Relaxed surfaces of Nd6OsO12 (R-3)

Miller indices refer to the conventional cell with roughly a = 10.1 Å, c = 9.7 Å. A slab's termination, or an adsorbate's site, needn't be the most stable one. Unless it was free, the lattice is the bulk crystal's, which may come from another functional.

A (0001) slab (24 Nd, 48 O and 4 Os atoms, net moment 8 μB), relaxed in r2SCAN:
76
Lattice="10.0874 0 0 -5.0192 8.8233 0 0 0 27.3429" pbc="T T F"
O 0.576 1.53 7.939
O -3.862 7.626 7.9
O 3.555 8.462 7.91
O 3.773 4.531 8.096
O 4.303 1.004 8.188
O 7.052 3.242 8.156
Nd 6.508 1.121 8.731
Nd 2.778 2.604 8.659
Nd 5.89 5.144 8.695
Os 5.081 8.796 8.811
Nd -0.883 3.509 9.078
Nd 2.461 6.237 9.094
Nd -1.558 7.821 9.082
O 1.278 4.242 9.405
O -1.994 5.583 9.387
O 0.783 7.773 9.368
O 8.942 1.215 9.889
O 4.58 7.143 9.873
O 1.411 0.247 10.037
O 6.171 1.606 10.999
O 3.349 2.554 10.972
O 5.599 4.544 10.98
O -0.792 3.837 11.328
O 2.12 6.167 11.341
O -1.333 7.582 11.32
Nd 1.538 3.995 11.873
Nd -2.334 5.458 11.861
Nd 0.842 8.11 11.858
Os 5.037 2.913 12.059
Nd 8.514 1.814 12.249
Nd 4.277 6.5 12.245
Nd 2.345 0.426 12.324
O 0.746 1.996 12.743
O -3.669 7.139 12.747
O 2.981 8.443 12.701
O 4.538 1.312 13.112
O 6.67 3.287 13.097
O 3.899 4.159 13.079
O -1.621 5.48 14.246
O 0.511 7.455 14.23
O 1.15 4.608 14.264
O 2.068 0.324 14.642
O 8.718 1.628 14.596
O 4.303 6.77 14.6
Nd 2.704 8.341 15.019
Nd 0.772 2.267 15.098
Nd -3.465 6.953 15.094
Os 0.012 5.853 15.284
Nd 4.207 0.657 15.485
Nd 7.383 3.309 15.481
Nd 3.511 4.772 15.47
O 6.382 1.185 16.023
O 2.929 2.599 16.002
O 5.841 4.929 16.014
O -1.122 7.16 16.344
O -0.55 4.222 16.363
O 1.7 6.213 16.371
O 3.638 8.52 17.306
O 0.469 1.623 17.47
O -3.893 7.552 17.454
O 3.771 4.524 17.938
O 4.266 0.993 17.975
O 7.043 3.183 17.956
Nd 2.589 2.53 18.249
Nd 6.607 0.946 18.261
Nd 5.932 5.258 18.265
Os 5.036 8.794 18.532
Nd -0.841 3.623 18.647
Nd -1.458 7.645 18.612
Nd 2.271 6.163 18.684
O 1.277 4.235 19.247
O -2.003 5.524 19.187
O 0.746 7.763 19.155
O 1.494 0.305 19.433
O 8.911 1.141 19.443
O 4.473 7.236 19.403

A (21-31) slab (24 Nd, 48 O and 4 Os atoms, net moment 8 μB), relaxed in r2SCAN:
76
Lattice="6.6673 0 0 2.9172 13.6859 0 0 0 27.4155" pbc="T T F"
O 6.706 7.91 7.873
O 3.173 9.705 8.031
O 6.346 11.972 8.085
O 3.144 6.036 8.217
O 0.605 0.319 8.632
O 2.842 1.807 8.588
Nd 4.561 7.893 8.554
Nd 7.564 9.971 8.617
Nd 7.639 13.623 8.868
Nd 4.081 4.171 9.047
Nd 4.221 11.488 9.004
Os 1.129 1.991 9.227
Nd 7.783 6.361 9.184
O 5.897 2.435 9.366
O 1.595 3.839 9.58
O 5.568 5.871 9.644
O 8.602 11.761 9.729
O 5.46 9.657 9.87
O 8.335 8.385 10.432
O 4.304 0.14 11.045
O 1.096 1.685 11.073
O 4.137 4.076 11.269
O 4.172 11.901 11.311
O 1.374 6.059 11.661
Nd 5.342 2.082 11.888
Nd 5.601 5.845 12.026
O 3.774 7.514 11.983
Nd 8.596 12.012 12.074
Nd 2.038 3.759 12.205
Os 1.972 7.917 12.214
Nd 5.021 9.898 12.161
Nd 5.24 13.605 12.408
O 6.726 8.168 12.625
O 2.547 9.731 12.686
O 6.473 3.801 12.905
O 6.477 11.685 12.893
O 3.355 1.951 13.08
O 6.537 0.364 13.269
O 2.086 7.527 14.146
O 5.268 5.94 14.336
O 2.151 4.089 14.511
O 5.064 9.891 14.522
O 8.993 11.846 14.73
O 4.814 13.409 14.791
Nd 6.301 7.971 15.007
Nd 6.585 4.132 15.211
Os 9.569 13.66 15.202
Nd 2.945 9.565 15.341
Nd 6.52 11.678 15.254
O 4.85 0.377 15.432
Nd 3.023 2.045 15.39
Nd 3.281 5.809 15.528
O 0.583 1.832 15.755
O 4.487 3.814 16.147
O 7.368 9.676 16.104
O 7.528 6.206 16.343
O 4.32 7.751 16.37
O 3.206 13.192 16.984
O 6.081 11.92 17.546
O 2.939 9.815 17.686
O 3.056 2.02 17.772
O 7.028 4.052 17.835
O 2.726 5.456 18.049
Nd 0.84 1.53 18.232
Os 7.495 5.899 18.189
Nd 4.543 3.719 18.369
Nd 7.32 10.089 18.412
Nd 3.902 7.954 18.548
O 5.781 6.084 18.827
O 8.018 7.572 18.784
Nd 3.977 11.606 18.799
Nd 6.98 13.684 18.862
O 5.48 1.855 19.198
O 5.195 9.605 19.331
O 8.368 11.872 19.385
O 4.834 13.666 19.543

A (21-31) slab (24 Nd, 48 O and 4 Os atoms, net moment 8 μB), relaxed in r2SCAN:
76
Lattice="6.6673 0 0 2.9172 13.6859 0 0 0 28.9018" pbc="T T F"
O 6.188 4.491 8.337
O 5.408 9.512 8.821
O 5.195 13.608 8.852
O 2.086 7.614 8.978
O 6.088 1.964 9.364
O 1.749 3.314 9.522
Nd 6.116 11.561 9.525
Nd 3.638 1.609 9.659
Os 6.621 3.725 9.81
Nd 2.974 5.639 9.831
Nd 6.698 7.901 9.903
Nd 3.375 9.222 9.916
Nd 3.147 13.498 9.905
O 4.631 3.92 10.27
O 7.562 13.222 10.348
O 7.268 5.492 10.444
O 4.51 7.348 10.448
O 4.114 11.443 10.53
O 7.475 9.955 10.897
O 6.718 3.299 11.682
O 3.261 1.642 11.832
O 3.095 5.67 12.064
O 3.094 13.616 12.103
O 7.011 7.693 12.352
O 2.886 9.164 12.416
Nd 4.321 3.655 12.65
Nd 4.56 7.389 12.81
Nd 7.642 5.34 12.901
Os 7.637 9.523 12.852
Nd 3.941 11.501 12.921
Nd 7.525 13.619 12.877
O 5.695 9.835 13.231
Nd 1.228 1.579 13.262
O 8.225 11.344 13.385
O 5.437 5.369 13.676
O 5.406 13.304 13.659
O 2.283 3.548 13.805
O 5.447 1.949 14.081
O 7.784 9.149 14.821
O 4.281 7.55 15.097
O 7.794 5.729 15.226
O 4.075 11.479 15.243
O 7.923 13.439 15.517
Nd 5.336 9.519 15.64
O 0.868 1.263 15.67
Nd 5.589 5.758 16.001
Nd 8.623 11.165 16.025
Nd 5.54 13.283 15.981
Os 5.594 1.575 16.05
Nd 2.003 3.709 16.092
Nd 2.243 7.443 16.251
O 3.677 1.934 16.486
O 6.22 3.405 16.549
O 3.468 5.428 16.838
O 6.387 11.168 16.799
O 3.302 9.456 17.07
O 6.513 7.799 17.22
O 5.756 1.143 18.005
O 5.367 13.341 18.372
O 2.053 3.75 18.454
O 5.963 5.606 18.458
O 1.932 7.178 18.632
O 8.586 11.561 18.554
Nd 3.188 1.876 18.986
Nd 6.533 3.197 18.999
Nd 6.333 11.286 18.997
Nd 3.589 5.459 19.071
Os 6.61 7.373 19.092
Nd 2.926 9.489 19.243
O 4.815 7.784 19.38
Nd 3.365 13.223 19.377
O 7.143 9.134 19.538
O 4.478 3.484 19.924
O 4.286 11.175 20.05
O 1.156 1.586 20.081
O 7.043 6.606 20.564

A (10-11) slab (24 Nd, 48 O and 4 Os atoms, net moment 6 μB), relaxed in r2SCAN with the first 26 atoms held:
76
Lattice="6.67 0 0 -1.9209 13.1955 0 0 0 28.6229" pbc="T T F"
O 3.53 6.117 12.106
O 2.569 12.715 12.106
Nd 5.677 5.302 12.175
Nd 4.717 11.9 12.175
Nd 4.655 1.77 12.7
Nd 3.694 8.368 12.7
O 0.431 1.251 12.841
O -0.529 7.849 12.841
O 4.379 3.865 13.588
O 3.419 10.462 13.588
Nd 2.347 5.032 13.816
Nd 1.387 11.63 13.816
O 2.886 0.903 14.311
O 1.926 7.5 14.311
O -0.132 5.847 14.548
O -1.092 12.445 14.548
Os 1.029 1.156 14.749
Os 0.069 7.754 14.749
O 1.23 3.062 14.949
O 0.269 9.66 14.949
O 5.842 1.409 15.186
O 4.882 8.007 15.186
Nd 5.421 3.877 15.682
Nd 4.461 10.475 15.682
O 3.389 5.045 15.909
O 2.429 11.643 15.909
O -1.619 12.651 7.194
O 5.252 5.011 8.068
O 4.536 0.567 8.367
O 3.368 7.077 8.388
Os 6.307 0.082 8.609
O -0.05 1.89 8.644
O -1.192 8.376 8.731
Os 5.1 6.577 8.786
Nd 4.327 2.868 9.122
Nd 3.279 9.454 9.205
O 1.237 10.397 9.225
O 2.366 3.901 9.301
O 3.657 11.871 9.563
O 0.875 0.056 10.03
O -0.193 6.5 10.099
Nd 2.149 5.955 10.244
Nd 1.311 12.472 10.191
Nd 1.129 2.528 10.709
Nd 0.069 9.088 10.695
O 3.268 1.632 10.791
O 2.242 8.259 10.842
O 5.516 3.263 10.993
O 4.538 9.79 11.077
O 1.195 4.541 11.898
O 0.241 11.158 11.855
O 1.69 1.021 16.636
O 0.719 7.634 16.621
Nd 4.059 0.52 16.839
Nd 3.159 7.14 16.781
O 4.306 2.781 17.413
Nd 2.119 3.595 17.381
O 3.275 9.4 17.423
Nd 1.057 10.092 17.357
O -0.045 4.47 17.548
O -1.047 11.155 17.504
O 4.643 7.181 18.507
O 2.313 5.668 18.62
Nd 0.156 6.6 18.74
O 1.288 12.257 18.671
Nd -0.962 13.128 18.662
O 5.387 0.78 18.98
O 1.267 2.28 19.191
Nd 5.849 3.151 19.195
O 0.28 8.898 19.175
Nd 4.744 9.476 19.321
O 4.541 11.701 20.228
O 5.682 5.136 20.323
Nd 3.714 6.27 20.358
Nd 2.62 12.563 20.367
O 3.784 8.307 20.975

A (0001) slab (36 Nd, 72 O and 6 Os atoms, net moment 12 μB), relaxed in r2SCAN with the first 38 atoms held:
114
Lattice="10.0874 0 0 -5.0192 8.8233 0 0 0 33.8215" pbc="T T F"
O -1.567 5.484 14.239
O 1.099 4.642 14.258
O 0.519 7.474 14.25
O 2.062 0.278 14.64
O 8.733 1.647 14.584
O 4.287 6.788 14.605
Nd 0.804 2.227 15.123
Nd -3.5 6.918 15.088
Nd 2.708 8.388 15.052
Os 0.004 5.844 15.291
Nd 4.222 0.639 15.46
Nd 7.386 3.3 15.53
Nd 3.507 4.771 15.494
O 2.965 2.588 15.942
O 6.38 1.218 15.998
O 5.808 4.9 15.978
O -0.511 4.215 16.332
O 1.574 6.205 16.344
O -1.092 7.047 16.325
O 0.496 1.573 17.49
O -3.943 7.564 17.497
O 3.479 8.406 17.478
O 4.264 0.887 17.844
O 3.692 4.569 17.823
O 7.107 3.2 17.879
Nd 6.565 1.017 18.328
Nd 2.686 2.487 18.291
Nd 5.849 5.149 18.362
Os 5.049 8.767 18.53
Nd -0.819 3.561 18.699
Nd -1.535 7.693 18.733
Nd 2.344 6.223 18.769
O 1.338 4.141 19.238
O -2.077 5.51 19.182
O 0.766 7.823 19.217
O 1.551 0.304 19.583
O 8.973 1.146 19.564
O 4.534 7.137 19.571
O 0.578 1.532 7.94
O -3.862 7.629 7.898
O 3.554 8.46 7.911
O 7.055 3.243 8.145
O 3.768 4.542 8.073
O 4.304 1.003 8.176
Nd 2.783 2.609 8.635
Nd 6.508 1.121 8.729
Nd 5.886 5.146 8.673
Os 5.08 8.797 8.811
Nd -0.882 3.504 9.07
Nd 2.46 6.243 9.092
Nd -1.555 7.825 9.078
O 1.282 4.241 9.398
O -1.997 5.583 9.378
O 0.782 7.775 9.364
O 8.944 1.217 9.888
O 4.576 7.145 9.873
O 1.404 0.239 10.042
O 3.347 2.551 10.942
O 5.593 4.548 10.949
O 6.177 1.607 10.989
O -0.785 3.839 11.323
O 2.112 6.17 11.341
O -1.337 7.577 11.315
Nd 1.555 3.984 11.845
Nd -2.349 5.446 11.821
Nd 0.839 8.118 11.869
Os 5.036 2.919 12.041
Nd 4.261 6.508 12.249
Nd 2.34 0.413 12.323
Nd 8.516 1.823 12.257
O 2.974 8.454 12.714
O 0.764 2.005 12.756
O -3.668 7.106 12.76
O 3.887 4.168 13.044
O 4.528 1.313 13.077
O 6.668 3.301 13.067
O 5.544 4.475 20.744
O 6.185 1.62 20.777
O 3.404 2.486 20.755
O -0.779 3.782 21.065
O 2.079 6.157 21.108
O -1.367 7.505 21.062
Nd -2.355 5.374 21.498
Nd 1.556 3.964 21.564
Nd 0.792 8.103 21.572
Os 5.036 2.868 21.781
Nd 2.334 0.341 22
Nd 8.517 1.804 21.977
Nd 4.214 6.493 21.952
O 0.77 1.948 22.499
O -3.698 7.034 22.506
O 2.941 8.441 22.481
O 3.895 4.181 22.833
O 4.479 1.24 22.872
O 6.725 3.237 22.879
O -1.42 5.548 23.779
O 1.128 4.571 23.934
O 0.476 7.466 23.948
O 1.982 0.205 24.443
O 8.79 1.547 24.423
O 4.271 6.836 24.458
Nd -3.479 6.786 24.743
Nd 2.593 8.368 24.729
Nd 0.866 2.284 24.751
Os -0.027 5.814 25.01
Nd 4.186 0.642 25.148
Nd 3.564 4.667 25.092
Nd 7.289 3.178 25.187
O 5.768 4.785 25.646
O 6.304 1.245 25.749
O 3.017 2.545 25.677
O -0.593 4.256 25.881
O 1.498 6.151 25.911
O -1.173 6.982 25.923
